Relaxed point defects in Zn4TeSe3 (P-43m)

Each is one defect in a periodic cell, named by the atoms that it adds and removes. Nearby atoms may have rearranged, and its site needn't be the most stable one. Unless it was free, the lattice is the bulk crystal's, which may come from another functional.

One Se vacancy (Se17Te6Zn24, charge +2), relaxed in r2SCAN+rVV10:
47
Lattice="-5.7541 -5.7541 5.7541 -5.7541 5.7541 5.7541 -5.7541 0 -11.5081" pbc="T T T"
Zn -7.676 1.156 -6.907
Se -8.544 -2.831 -5.794
Te -5.682 0.064 -5.824
Te -11.492 -0.054 -5.71
Se -8.714 2.924 -5.725
Zn -9.581 -4.595 -4.608
Zn -7.12 -1.473 -4.284
Zn -10.068 1.508 -4.224
Se -8.547 0.041 -2.957
Se -2.876 -0.016 -2.882
Se -11.508 2.901 -2.88
Zn -7.145 -4.253 -1.513
Zn -4.243 -1.498 -1.487
Zn -12.944 1.502 -1.536
Zn -7.207 1.525 -1.488
Zn -9.995 4.24 -1.519
Zn -9.551 -1.156 -1.178
Se -8.547 -2.926 0.02
Te -11.521 -0.057 -0.05
Te -5.767 -0.023 -0.02
Se -8.637 2.867 -0.022
Zn -9.985 -4.253 1.52
Zn -12.937 -1.566 1.505
Zn -7.222 -1.474 1.528
Zn -1.511 -1.512 1.512
Zn -10.016 1.475 1.464
Zn -4.362 1.498 1.494
Zn -7.264 4.259 1.475
Se -11.473 -2.899 2.867
Se -5.784 -2.9 2.879
Se -14.29 -0.042 2.894
Se -8.63 0.004 2.871
Se -2.969 -0.04 2.85
Se -11.463 2.88 2.852
Se -5.795 2.878 2.886
Zn -7.277 -4.251 4.228
Zn -4.322 -1.566 4.242
Zn -10.041 -1.471 4.218
Zn -7.241 1.473 4.278
Zn -4.386 4.28 4.273
Se -8.715 -2.921 5.724
Te -5.817 -5.688 5.814
Te -11.497 -0.019 5.761
Se -8.619 2.868 5.762
Zn -7.711 -1.149 6.919
Zn -10.052 1.528 7.224
Se -8.717 0.045 8.697

One Se vacancy (Se17Te6Zn24, charge -2), relaxed in r2SCAN+rVV10:
47
Lattice="-5.7541 -5.7541 5.7541 -5.7541 5.7541 5.7541 -5.7541 0 -11.5081" pbc="T T T"
Zn -7.262 -1.405 -9.969
Zn -7.314 2.021 -7.737
Zn -10.041 -1.506 -7.131
Te -5.803 0.257 -6.052
Se -8.53 -2.886 -5.764
Se -8.727 2.871 -5.756
Te -11.459 -5.492 -5.473
Te -11.641 -0.245 -5.493
Zn -7.163 -1.328 -4.453
Zn -10.056 1.441 -4.282
Zn -9.95 -3.729 -3.776
Zn -13.02 -2 -3.71
Se -8.566 0.011 -2.94
Se -2.878 -0.028 -2.885
Se -11.507 2.886 -2.886
Zn -9.99 -1.998 -2.051
Zn -7.246 1.523 -1.554
Zn -9.996 4.344 -1.559
Zn -7.194 -4.281 -1.524
Zn -4.286 -1.545 -1.534
Zn -12.959 1.442 -1.488
Zn -15.85 -1.32 -1.313
Te -11.373 -0.24 -0.27
Se -8.568 -2.894 -0.03
Te -5.785 -0.015 -0.03
Se -8.644 2.896 -0.034
Zn -10.041 1.371 1.34
Zn -9.989 -4.299 1.391
Zn -12.969 -1.506 1.371
Zn -7.25 -1.526 1.498
Zn -4.313 1.475 1.516
Zn -7.223 4.21 1.525
Se -11.487 2.867 2.73
Se -11.469 -2.887 2.814
Se -14.285 -0.01 2.803
Se -5.788 -2.887 2.93
Se -8.628 0.002 2.873
Se -2.974 -0.01 2.938
Se -5.772 2.867 3.014
Zn -10.01 -1.523 4.249
Zn -7.278 -4.296 4.346
Zn -7.218 1.37 4.409
Se -8.692 -2.893 5.774
Te -11.475 -0.013 5.777
Se -8.618 2.897 5.777
Zn -10.011 1.523 7.299
Se -8.69 0.014 8.68

One Se vacancy (Se17Te6Zn24, charge -3, atomic moments summing to 0.5 μB), relaxed in r2SCAN+rVV10:
47
Lattice="-5.7541 -5.7541 5.7541 -5.7541 5.7541 5.7541 -5.7541 0 -11.5081" pbc="T T T"
Zn -7.241 -1.397 -9.982
Se -8.625 0.058 -8.573
Zn -9.977 -1.443 -7.198
Te -5.814 0.189 -5.944
Se -8.551 -2.873 -5.796
Se -8.706 2.878 -5.728
Te -11.444 -5.558 -5.577
Te -11.603 -0.191 -5.576
Zn -7.23 -1.356 -4.38
Zn -10.027 1.435 -4.264
Zn -10.194 -3.578 -3.931
Zn -12.728 -2.173 -3.848
Se -8.654 -0.052 -2.869
Se -2.876 -0.059 -2.885
Se -14.359 -0.043 -2.895
Se -11.503 2.884 -2.886
Zn -10.294 -2.183 -1.912
Zn -12.81 -3.575 -1.828
Zn -7.277 1.471 -1.57
Zn -7.271 -4.268 -1.513
Zn -4.286 -1.55 -1.503
Zn -12.979 1.442 -1.503
Zn -10.012 4.345 -1.534
Zn -15.786 -1.356 -1.384
Te -11.408 -0.185 -0.186
Se -8.606 -2.887 0.017
Te -5.773 -0.004 -0.01
Se -8.647 2.879 -0.037
Zn -9.998 -4.305 1.438
Zn -13.035 -1.447 1.431
Zn -10.068 1.412 1.381
Zn -7.248 -1.525 1.511
Zn -4.241 1.485 1.503
Zn -7.221 4.204 1.487
Se -11.512 -2.887 2.827
Se -14.387 0.05 2.809
Se -11.516 2.875 2.788
Se -5.748 -2.881 2.914
Se -8.633 0.016 2.875
Se -5.746 2.873 2.955
Zn -10.018 -1.531 4.237
Zn -7.262 -4.306 4.299
Zn -7.196 1.411 4.37
Se -8.654 -2.892 5.725
Te -11.488 0.001 5.753
Se -8.611 2.888 5.781
Zn -9.983 1.48 7.312

One Te vacancy (Se18Te5Zn24, charge +2), relaxed in r2SCAN+rVV10:
47
Lattice="-5.7541 -5.7541 5.7541 -5.7541 5.7541 5.7541 -5.7541 0 -11.5081" pbc="T T T"
Zn -7.227 1.483 -7.19
Se -8.632 -2.894 -5.799
Te -5.756 -0.007 -5.731
Se -8.639 2.9 -5.725
Zn -7.252 -1.489 -4.253
Zn -10.018 1.465 -4.267
Zn -9.78 -4.032 -4.04
Se -11.542 -2.895 -2.892
Se -8.64 -0.003 -2.884
Se -2.866 -0.025 -2.87
Se -11.477 2.907 -2.9
Se -5.745 2.871 -2.873
Zn -7.242 -4.25 -1.494
Zn -10.007 -1.498 -1.493
Zn -4.313 -1.477 -1.501
Zn -12.933 1.479 -1.485
Zn -7.257 1.5 -1.504
Zn -10.02 4.281 -1.455
Se -8.63 -2.888 -0.003
Te -11.478 -0.005 -0.004
Te -5.785 -0.004 -0.009
Se -8.633 2.878 -0.006
Zn -7.245 4.282 1.442
Zn -10.018 -4.254 1.487
Zn -12.946 -1.474 1.496
Zn -7.253 -1.495 1.487
Zn -10.006 1.497 1.494
Zn -4.326 1.474 1.474
Zn -1.732 -1.71 1.726
Se -5.72 -2.896 2.887
Se -14.393 -0.024 2.863
Se -8.622 -0.004 2.876
Se -2.875 0.041 2.877
Se -11.514 2.871 2.865
Se -5.783 2.906 2.885
Zn -7.481 -4.032 4.035
Zn -10.007 -1.492 4.247
Zn -4.274 -1.466 4.273
Zn -7.24 1.465 4.257
Te -11.504 -0.007 5.721
Te -5.752 0.01 5.749
Se -8.618 2.899 5.719
Se -8.628 -2.894 5.793
Zn -7.232 -1.463 7.231
Zn -10.038 1.485 7.184
Se -8.632 0.042 8.624
Zn -9.768 -1.72 9.769

One Te vacancy (Se18Te5Zn24, charge +1, atomic moments summing to 0.5 μB), relaxed in r2SCAN+rVV10:
47
Lattice="-5.7541 -5.7541 5.7541 -5.7541 5.7541 5.7541 -5.7541 0 -11.5081" pbc="T T T"
Zn -9.609 3.856 -7.651
Zn -7.267 1.535 -7.206
Se -8.638 -2.877 -5.784
Te -5.771 0.013 -5.757
Se -8.638 2.9 -5.674
Zn -12.998 -1.462 -4.261
Zn -7.245 -1.486 -4.264
Zn -10.008 1.437 -4.258
Zn -9.734 -3.992 -3.997
Se -11.525 -2.885 -2.889
Se -8.624 -0.021 -2.87
Se -2.88 -0.018 -2.886
Se -11.409 2.906 -2.899
Se -5.747 2.87 -2.865
Zn -7.234 -4.258 -1.484
Zn -10.016 -1.488 -1.484
Zn -4.318 -1.475 -1.516
Zn -12.955 1.548 -1.534
Zn -7.251 1.487 -1.491
Zn -10.007 4.281 -1.443
Se -8.633 -2.885 -0.007
Te -11.512 0.019 -0.025
Te -5.755 0.009 0.01
Se -8.626 2.873 0.002
Zn -7.245 4.285 1.441
Zn -10.025 -4.254 1.48
Zn -12.942 -1.467 1.502
Zn -7.251 -1.493 1.478
Zn -10.014 1.486 1.485
Zn -4.304 1.531 1.508
Se -5.735 -2.883 2.878
Se -14.379 -0.019 2.88
Se -8.639 -0.021 2.86
Se -2.873 0.079 2.873
Se -11.519 2.867 2.855
Se -5.83 2.902 2.886
Zn -7.522 -3.989 3.985
Zn -4.248 -1.458 4.235
Zn -7.253 1.44 4.243
Zn -10.021 -1.483 4.259
Se -8.611 2.906 5.648
Te -5.751 -0.007 5.742
Se -8.625 -2.877 5.773
Te -11.483 0.019 5.759
Zn -9.973 1.553 7.196
Zn -7.719 3.785 7.715
Se -8.627 0.058 8.621

One Te vacancy (Se18Te5Zn24, charge -3, atomic moments summing to 0.6 μB), relaxed in r2SCAN+rVV10:
47
Lattice="-5.7541 -5.7541 5.7541 -5.7541 5.7541 5.7541 -5.7541 0 -11.5081" pbc="T T T"
Zn -7.311 1.59 -7.265
Se -8.68 -2.969 -5.771
Te -5.787 0.004 -5.794
Se -8.689 2.987 -5.793
Zn -10.321 -5.056 -4.785
Zn -7.306 -1.539 -4.354
Zn -10.017 1.575 -4.296
Se -11.472 -3.032 -3.023
Se -11.527 3.059 -3.041
Se -8.648 -0.014 -2.91
Se -2.878 -0.014 -2.872
Se -14.317 0.052 -2.917
Se -5.731 2.866 -2.862
Zn -10.083 -1.585 -1.596
Zn -12.956 1.642 -1.615
Zn -7.244 -4.304 -1.498
Zn -4.245 -1.51 -1.505
Zn -7.24 1.437 -1.486
Zn -10.012 4.245 -1.54
Zn -15.966 -0.64 -1.083
Te -11.52 -0.005 -0.075
Se -8.628 -2.876 -0.005
Se -8.632 2.854 -0.007
Te -5.736 -0.002 0.065
Zn -1.313 -0.67 1.095
Zn -10.013 -4.309 1.488
Zn -13.016 -1.513 1.493
Zn -10.016 1.431 1.478
Zn -7.252 4.244 1.53
Zn -7.167 -1.588 1.587
Zn -4.3 1.645 1.603
Se -11.525 2.866 2.848
Se -14.379 -0.014 2.863
Se -8.61 -0.023 2.9
Se -2.948 0.053 2.915
Se -5.786 -3.037 3.015
Se -5.742 3.047 3.023
Zn -9.951 -1.547 4.35
Zn -4.263 -1.541 4.25
Zn -7.25 1.573 4.286
Zn -6.93 -5.104 4.794
Te -5.755 0.005 5.748
Se -8.566 -2.976 5.759
Te -11.475 0.003 5.781
Se -8.581 2.982 5.783
Zn -7.248 -1.538 7.249
Zn -9.953 1.586 7.26

One Zn vacancy (Se18Te6Zn23, charge -2), relaxed in r2SCAN+rVV10:
47
Lattice="-5.7541 -5.7541 5.7541 -5.7541 5.7541 5.7541 -5.7541 0 -11.5081" pbc="T T T"
Zn -7.153 -1.399 -10.099
Se -8.605 0.013 -8.633
Zn -7.193 1.58 -7.281
Zn -9.939 -1.504 -7.225
Te -5.758 -0.009 -5.768
Se -8.632 2.881 -5.759
Se -8.708 -2.935 -5.74
Te -11.332 -5.582 -5.587
Zn -7.307 -1.544 -4.365
Zn -10.016 1.497 -4.277
Zn -12.976 -1.512 -4.177
Se -11.474 -2.934 -2.96
Se -5.772 -2.879 -2.888
Se -14.387 0.015 -2.861
Se -8.633 -0.018 -2.892
Se -2.856 0.006 -2.869
Se -11.506 2.878 -2.891
Se -5.747 2.865 -2.882
Zn -7.316 -4.338 -1.564
Zn -10.11 -1.532 -1.563
Zn -4.258 -1.506 -1.514
Zn -7.26 1.478 -1.504
Zn -13.028 1.574 -1.453
Zn -9.966 4.294 -1.543
Zn -15.848 -1.404 -1.406
Se -8.64 -2.88 -0.03
Te -11.523 -0.012 -0.009
Te -5.745 -0.002 0.002
Se -8.635 2.863 0.011
Zn -10.012 -4.271 1.468
Zn -13.051 -1.456 1.546
Zn -7.249 -1.525 1.481
Zn -10.041 1.469 1.491
Zn -4.236 1.496 1.505
Zn -7.237 4.266 1.486
Se -14.452 0.018 2.813
Se -5.756 -2.874 2.881
Se -8.628 -0.014 2.876
Se -5.746 2.89 2.888
Zn -7.147 -4.353 4.344
Zn -10.01 -1.518 4.274
Zn -7.24 1.492 4.273
Te -11.5 0.015 5.743
Te -5.761 -0.014 5.749
Se -8.613 -2.885 5.752
Se -8.616 2.895 5.755
Zn -10.003 1.502 7.263

One Zn vacancy (Se18Te6Zn23, charge -1, atomic moments summing to 0.6 μB), relaxed in r2SCAN+rVV10:
47
Lattice="-5.7541 -5.7541 5.7541 -5.7541 5.7541 5.7541 -5.7541 0 -11.5081" pbc="T T T"
Zn -7.164 -1.413 -9.991
Se -8.628 0.022 -8.621
Zn -7.208 1.55 -7.259
Zn -9.952 -1.514 -7.227
Se -8.73 -2.982 -5.764
Te -5.766 -0.035 -5.757
Se -8.62 2.871 -5.738
Te -11.351 -5.578 -5.598
Zn -7.327 -1.583 -4.35
Zn -10.017 1.472 -4.273
Zn -12.983 -1.513 -4.199
Se -11.51 -2.982 -2.985
Se -8.633 -0.04 -2.894
Se -11.474 2.878 -2.877
Se -5.74 2.863 -2.875
Se -2.829 0.015 -2.84
Zn -7.324 -4.331 -1.582
Zn -10.096 -1.571 -1.584
Zn -4.26 -1.498 -1.51
Zn -7.253 1.472 -1.505
Zn -13.012 1.564 -1.474
Zn -9.944 4.287 -1.512
Zn -15.73 -1.399 -1.415
Se -8.656 -2.902 -0.036
Te -11.532 -0.039 -0.036
Te -5.748 0.002 0.012
Se -8.614 2.861 0.02
Zn -10.022 -4.289 1.484
Zn -7.277 -1.512 1.465
Zn -10.048 1.46 1.46
Zn -4.261 1.522 1.517
Zn -7.227 4.279 1.491
Zn -13.032 -1.468 1.557
Se -14.474 0.004 2.788
Se -5.753 -2.852 2.858
Se -8.628 0.01 2.87
Se -11.518 2.866 2.861
Se -5.735 2.942 2.934
Zn -7.17 -4.242 4.321
Zn -10.013 -1.489 4.26
Zn -7.238 1.507 4.275
Te -11.511 0.026 5.728
Te -5.765 -0.022 5.742
Se -8.635 -2.865 5.758
Se -8.583 2.934 5.768
Zn -10.013 1.517 7.232
Se -8.62 0.034 8.618

One interstitial Se atom (Se19Te6Zn24, charge -2), loosely relaxed in r2SCAN+rVV10:
49
Lattice="-5.7541 -5.7541 5.7541 -5.7541 5.7541 5.7541 -5.7541 0 -11.5081" pbc="T T T"
Zn -7.218 -1.442 -9.966
Zn -7.351 1.436 -7.247
Se -8.606 -2.901 -6.076
Se -8.676 2.89 -5.83
Te -11.478 -5.721 -5.727
Te -11.472 -0.042 -5.729
Te -5.767 -0.007 -5.748
Zn -10.037 1.61 -4.295
Zn -9.992 -4.217 -4.237
Zn -7.241 -1.493 -4.22
Zn -4.269 1.407 -4.142
Se -11.858 -2.885 -2.908
Se -8.631 -2.862 -2.874
Se -8.628 0.342 -2.885
Se -11.541 2.878 -2.892
Se -2.803 -0.016 -2.797
Zn -12.988 1.416 -1.608
Zn -7.299 -4.258 -1.528
Zn -10.02 -1.528 -1.509
Zn -7.221 1.613 -1.475
Zn -4.132 -1.517 -1.429
Zn -10.047 4.155 -1.44
Te -11.49 -0.009 -0.018
Te -5.785 -0.039 -0.037
Se -8.585 2.884 0.065
Se -8.646 -2.913 0.333
Zn -12.965 -1.6 1.431
Zn -4.302 1.497 1.411
Zn -9.911 1.436 1.486
Zn -7.23 4.289 1.513
Zn -7.241 -1.489 1.579
Se -2.948 0.016 2.805
Se -11.467 -2.872 2.884
Se -5.749 -2.882 2.871
Se -14.391 -0.355 2.863
Se -8.554 0.023 2.945
Se -11.167 2.856 2.903
Se -5.746 2.874 2.866
Zn -4.261 -1.497 4.172
Zn -10.04 -1.437 4.207
Zn -7.21 -4.232 4.276
Zn -7.186 1.503 4.327
Se -8.7 -2.873 5.658
Te -11.536 0.034 5.724
Se -8.551 2.876 5.838
Zn -7.381 -1.499 7.176
Zn -10.046 1.523 7.217
Se -8.702 -0.004 8.552
Zn -10.032 -1.459 9.987

One interstitial Se atom (Se19Te6Zn24, charge -1, atomic moments summing to 0.7 μB), relaxed in r2SCAN+rVV10:
49
Lattice="-5.7541 -5.7541 5.7541 -5.7541 5.7541 5.7541 -5.7541 0 -11.5081" pbc="T T T"
Zn -7.235 -1.452 -10.003
Zn -7.264 1.437 -7.277
Se -8.606 -2.902 -6.088
Se -8.624 2.884 -5.866
Te -11.448 -0.02 -5.765
Te -5.734 0.001 -5.751
Zn -9.913 -4.307 -4.318
Zn -7.318 -1.417 -4.301
Zn -10.027 1.632 -4.334
Zn -4.264 1.409 -4.111
Se -11.685 -2.882 -2.929
Se -8.626 -2.851 -2.879
Se -8.63 0.365 -2.88
Se -11.546 2.878 -2.919
Se -2.837 -0.046 -2.777
Zn -12.995 1.407 -1.645
Zn -9.939 -1.424 -1.456
Zn -10.055 4.135 -1.451
Zn -7.347 -4.31 -1.439
Zn -4.216 -1.503 -1.403
Zn -7.231 1.628 -1.427
Te -17.232 0.003 -0.01
Te -11.525 -0.003 -0.009
Te -5.813 -0.025 0.004
Se -8.637 2.881 0.103
Se -8.652 -2.904 0.33
Zn -12.962 -1.618 1.446
Zn -4.302 1.504 1.425
Zn -9.997 1.434 1.516
Zn -7.247 4.277 1.537
Zn -7.257 -1.478 1.615
Se -2.904 0.039 2.794
Se -11.469 -2.874 2.912
Se -5.749 -2.892 2.872
Se -14.386 -0.337 2.875
Se -11.328 2.868 2.923
Se -5.751 2.869 2.87
Se -8.601 0.041 2.955
Zn -4.25 -1.478 4.137
Zn -10.026 -1.451 4.241
Zn -7.224 -4.245 4.276
Zn -7.201 1.51 4.319
Se -8.671 -2.88 5.691
Te -11.535 0.002 5.759
Se -8.588 2.875 5.808
Zn -7.292 -1.501 7.148
Zn -10.03 1.506 7.222
Se -8.667 -0.046 8.526
Zn -10.016 -1.479 9.962

One interstitial Te atom (Se18Te7Zn24, charge -2), loosely relaxed in r2SCAN+rVV10:
49
Lattice="-5.7541 -5.7541 5.7541 -5.7541 5.7541 5.7541 -5.7541 0 -11.5081" pbc="T T T"
Zn -7.195 1.449 -7.24
Zn -9.994 4.234 -7.238
Se -8.826 -2.657 -6.522
Se -8.596 2.828 -5.793
Te -5.807 -0.14 -5.695
Zn -10.118 -3.739 -4.693
Zn -9.957 1.446 -4.302
Zn -4.313 1.439 -4.275
Zn -12.79 4.286 -4.102
Te -7.857 -3.638 -3.691
Zn -6.874 -1.359 -3.692
Se -11.602 -2.809 -2.915
Se -2.698 0.164 -2.909
Se -11.556 2.614 -2.857
Se -5.748 2.824 -2.878
Se -8.627 0.102 -2.745
Se -8.984 5.064 -2.657
Zn -13.192 1.344 -1.558
Zn -10.103 -1.455 -1.494
Zn -7.746 -4.678 -1.436
Zn -7.226 1.562 -1.404
Zn -3.766 -1.25 -1.29
Zn -10.193 3.74 -1.183
Se -8.773 -2.912 -0.012
Te -17.153 0.032 0.035
Te -5.685 0.012 0
Te -11.583 -0.006 0.063
Se -8.552 2.73 0.25
Zn -7.347 -1.503 1.334
Zn -4.286 1.642 1.406
Zn -7.176 4.314 1.507
Zn -13.087 -1.529 1.6
Zn -10.086 1.486 1.681
Se -5.859 -2.838 2.675
Se -2.794 0.195 2.673
Se -8.587 -0.053 2.882
Se -5.762 2.887 2.911
Se -10.873 3.072 3.273
Zn -4.407 -1.243 3.738
Zn -10.029 -1.502 4.187
Zn -7.092 -4.199 4.278
Zn -7.26 1.489 4.295
Te -11.535 0.021 5.646
Se -8.608 -2.841 5.654
Te -5.699 -0.03 5.668
Se -8.419 2.912 5.932
Zn -7.273 -1.466 7.169
Zn -10.052 1.547 7.152
Se -8.756 -0.087 8.488

One interstitial Te atom (Se18Te7Zn24, charge -1, atomic moments summing to 0.6 μB), loosely relaxed in r2SCAN+rVV10:
49
Lattice="-5.7541 -5.7541 5.7541 -5.7541 5.7541 5.7541 -5.7541 0 -11.5081" pbc="T T T"
Zn -7.3 1.493 -7.129
Se -9.097 -3.281 -6.888
Te -11.399 -0.072 -5.76
Te -5.784 -0.033 -5.682
Se -8.644 2.895 -5.711
Te -8.123 -3.306 -4.342
Zn -9.962 1.483 -4.258
Zn -12.91 4.259 -4.221
Zn -10.238 -4.58 -3.785
Zn -6.995 -1.154 -3.748
Se -2.775 0.073 -2.853
Se -11.457 2.812 -2.886
Se -11.623 -2.883 -2.754
Se -8.665 0.182 -2.655
Se -5.406 -2.718 -2.588
Zn -12.933 1.259 -1.803
Zn -7.295 -4.201 -1.709
Zn -15.731 -1.486 -1.492
Zn -10.069 -1.482 -1.443
Zn -7.176 1.624 -1.383
Zn -3.954 -1.368 -1.279
Zn -10.118 3.962 -1.216
Se -8.659 -2.904 -0.074
Te -17.217 0.01 0.02
Te -11.55 0.016 0.044
Te -5.707 0.043 0.028
Se -8.576 2.809 0.217
Zn -7.378 -1.431 1.36
Zn -9.974 -4.264 1.485
Zn -4.267 1.598 1.473
Zn -7.183 4.328 1.524
Zn -13.055 -1.471 1.565
Zn -10.067 1.503 1.624
Se -5.884 -2.786 2.664
Se -2.789 0.148 2.762
Se -11.474 -2.865 2.861
Se -8.621 0.003 2.91
Se -5.753 2.892 2.925
Se -14.503 -0.383 3.189
Zn -4.315 -1.287 3.901
Zn -7.109 -4.198 4.218
Zn -10.022 -1.464 4.264
Zn -7.196 1.452 4.318
Se -8.629 -2.923 5.638
Te -11.549 0.046 5.683
Se -8.514 2.822 5.886
Zn -7.193 -1.662 7.103
Zn -10.046 1.462 7.26
Se -8.631 -0.242 8.405

Se in place of one Zn atom (Se19Te6Zn23, charge +2), relaxed in r2SCAN+rVV10:
48
Lattice="-5.7541 -5.7541 5.7541 -5.7541 5.7541 5.7541 -5.7541 0 -11.5081" pbc="T T T"
Zn -7.285 -1.518 -9.938
Zn -7.303 1.434 -7.182
Se -8.549 -2.782 -5.902
Te -5.736 -0.008 -5.748
Se -8.645 2.872 -5.739
Se -9.993 -4.22 -4.26
Zn -10.021 1.466 -4.266
Zn -7.2 -1.469 -4.206
Se -8.629 -0.005 -2.886
Se -2.854 -0.01 -2.851
Se -5.739 2.842 -2.865
Se -11.497 2.867 -2.892
Se -11.644 -2.778 -2.801
Zn -12.939 1.418 -1.557
Zn -15.686 -1.527 -1.539
Zn -9.954 -1.463 -1.457
Zn -4.268 -1.476 -1.479
Zn -7.243 1.476 -1.485
Zn -7.199 -4.226 -1.446
Zn -10.049 4.173 -1.431
Se -8.629 -2.888 0.004
Te -11.501 -0.009 0.004
Te -5.752 0.007 0.008
Se -8.612 2.854 0.015
Zn -9.986 -4.268 1.515
Zn -12.927 -1.575 1.46
Zn -7.25 -1.47 1.482
Zn -9.998 1.487 1.508
Zn -4.301 1.527 1.49
Zn -7.247 4.267 1.497
Se -5.765 -2.887 2.846
Se -8.623 -0.001 2.878
Se -2.892 0.025 2.865
Se -11.497 2.868 2.882
Se -5.764 2.906 2.914
Se -14.281 -0.146 2.973
Zn -7.293 -4.176 4.222
Zn -10.021 -1.481 4.234
Zn -4.352 -1.439 4.171
Zn -7.252 1.487 4.266
Se -8.659 -2.876 5.746
Te -11.501 -0.022 5.749
Te -5.771 5.741 5.726
Te -5.755 0.004 5.752
Se -8.601 2.906 5.75
Zn -7.33 -1.429 7.167
Zn -10.033 1.518 7.199
Se -8.656 0.028 8.608

Te in place of one Zn atom (Se18Te7Zn23, charge +2), relaxed in r2SCAN+rVV10:
48
Lattice="-5.7541 -5.7541 5.7541 -5.7541 5.7541 5.7541 -5.7541 0 -11.5081" pbc="T T T"
Zn -7.302 -1.542 -9.939
Zn -7.344 1.413 -7.168
Se -8.486 -2.703 -5.996
Te -5.715 0.023 -5.759
Se -8.657 2.867 -5.726
Zn -10.021 1.454 -4.264
Te -9.926 -4.163 -4.185
Zn -7.17 -1.439 -4.228
Se -8.633 -0.021 -2.889
Se -2.856 -0.023 -2.862
Se -5.719 2.817 -2.864
Se -11.475 2.874 -2.903
Se -11.743 -2.72 -2.735
Zn -12.916 1.426 -1.585
Zn -15.692 -1.542 -1.549
Zn -4.272 -1.479 -1.482
Zn -7.243 1.465 -1.492
Zn -7.182 -4.235 -1.438
Zn -9.985 -1.436 -1.436
Zn -10.05 4.144 -1.386
Se -8.635 -2.886 -0.02
Te -11.514 0.018 0.034
Te -5.759 -0.002 0.001
Se -8.604 2.826 0.035
Zn -9.962 -4.266 1.51
Zn -12.896 -1.615 1.458
Zn -7.266 -1.469 1.467
Zn -9.99 1.483 1.533
Zn -4.307 1.529 1.458
Zn -7.241 4.259 1.493
Se -5.781 -2.874 2.842
Se -2.9 0.036 2.832
Se -8.623 -0.011 2.886
Se -11.506 2.871 2.878
Se -5.761 2.889 2.902
Se -14.223 -0.243 3.036
Zn -4.364 -1.407 4.14
Zn -7.305 -4.181 4.203
Zn -10.029 -1.482 4.233
Zn -7.251 1.483 4.265
Se -8.658 -2.873 5.733
Se -8.614 2.892 5.746
Te -5.795 5.72 5.71
Te -11.487 -0.018 5.766
Te -5.76 0 5.753
Zn -7.36 -1.409 7.16
Zn -10.039 1.529 7.215
Se -8.667 0.041 8.618

Te in place of one Zn atom (Se18Te7Zn23, charge +1, atomic moments summing to 0.6 μB), loosely relaxed in r2SCAN+rVV10:
48
Lattice="-5.7541 -5.7541 5.7541 -5.7541 5.7541 5.7541 -5.7541 0 -11.5081" pbc="T T T"
Zn -7.36 1.412 -7.202
Se -8.471 -2.664 -6.022
Te -5.701 0.041 -5.785
Se -8.674 2.854 -5.751
Zn -7.165 -1.42 -4.252
Zn -10.024 1.458 -4.268
Te -9.659 -3.897 -3.918
Se -5.768 -2.882 -2.87
Se -8.636 -0.015 -2.885
Se -2.86 -0.028 -2.875
Se -11.512 2.848 -2.921
Se -5.729 2.815 -2.886
Se -11.756 -2.687 -2.716
Zn -12.963 1.416 -1.595
Zn -4.261 -1.492 -1.494
Zn -7.242 1.469 -1.491
Zn -7.184 -4.275 -1.429
Zn -10.014 -1.409 -1.416
Zn -10.086 4.114 -1.416
Se -8.639 -2.885 -0.028
Te -5.755 -0.013 -0.009
Se -8.626 2.816 0.032
Te -11.539 0.048 0.054
Zn -12.93 -1.619 1.433
Zn -9.955 -4.272 1.502
Zn -7.266 -1.485 1.459
Zn -1.5 -1.492 1.482
Zn -4.299 1.526 1.453
Zn -7.249 4.241 1.494
Zn -10.002 1.483 1.553
Se -5.803 -2.897 2.835
Se -2.909 0.017 2.808
Se -8.622 -0.023 2.882
Se -5.76 2.873 2.887
Se -14.216 -0.283 3.064
Zn -4.378 -1.421 4.112
Zn -10.031 -1.499 4.226
Zn -7.248 -4.276 4.257
Zn -7.254 1.488 4.259
Zn -4.269 4.258 4.251
Se -8.661 -2.895 5.705
Te -5.766 -0.01 5.741
Se -8.625 2.88 5.743
Te -5.752 5.747 5.748
Te -11.47 -0.035 5.786
Zn -7.374 -1.433 7.138
Zn -10.024 1.523 7.227
Se -8.68 0.006 8.606

Zn in place of one Se atom (Se17Te6Zn25, charge +2), relaxed in r2SCAN+rVV10:
48
Lattice="-5.7541 -5.7541 5.7541 -5.7541 5.7541 5.7541 -5.7541 0 -11.5081" pbc="T T T"
Zn -7.297 -1.534 -9.962
Zn -7.521 1.375 -7.106
Te -5.72 0.072 -5.853
Se -8.55 -2.823 -5.801
Te -11.54 -0.07 -5.684
Se -8.72 2.909 -5.725
Zn -9.594 -4.559 -4.584
Zn -7.129 -1.462 -4.293
Zn -10.07 1.479 -4.241
Zn -12.1 -3.556 -3.546
Se -8.555 0.032 -2.956
Se -2.893 -0.005 -2.883
Se -11.5 2.892 -2.883
Zn -7.154 -4.248 -1.517
Zn -4.262 -1.478 -1.482
Zn -12.946 1.494 -1.539
Zn -7.218 1.531 -1.499
Zn -10 4.245 -1.511
Zn -9.593 -1.2 -1.22
Te -11.515 -0.054 -0.052
Se -8.554 -2.924 0.015
Te -5.785 -0.009 -0.012
Se -8.637 2.872 -0.02
Te -0.085 0.047 0.056
Zn -10.007 -4.262 1.488
Zn -12.956 -1.56 1.485
Zn -7.223 -1.478 1.529
Zn -10.016 1.479 1.462
Zn -4.377 1.506 1.5
Zn -7.273 4.247 1.503
Se -11.467 2.888 2.847
Se -11.481 -2.893 2.853
Se -5.786 -2.904 2.889
Se -14.303 -0.038 2.89
Se -8.639 0 2.868
Se -2.989 -0.032 2.866
Se -5.815 2.865 2.93
Zn -7.316 -4.232 4.232
Zn -10.057 -1.453 4.214
Zn -4.349 -1.548 4.275
Zn -7.287 1.452 4.311
Zn -4.336 4.256 4.256
Se -8.732 -2.9 5.737
Te -11.519 -0.023 5.769
Se -8.644 2.88 5.77
Zn -7.527 -1.372 7.167
Zn -10.056 1.513 7.223
Se -8.712 0.038 8.69
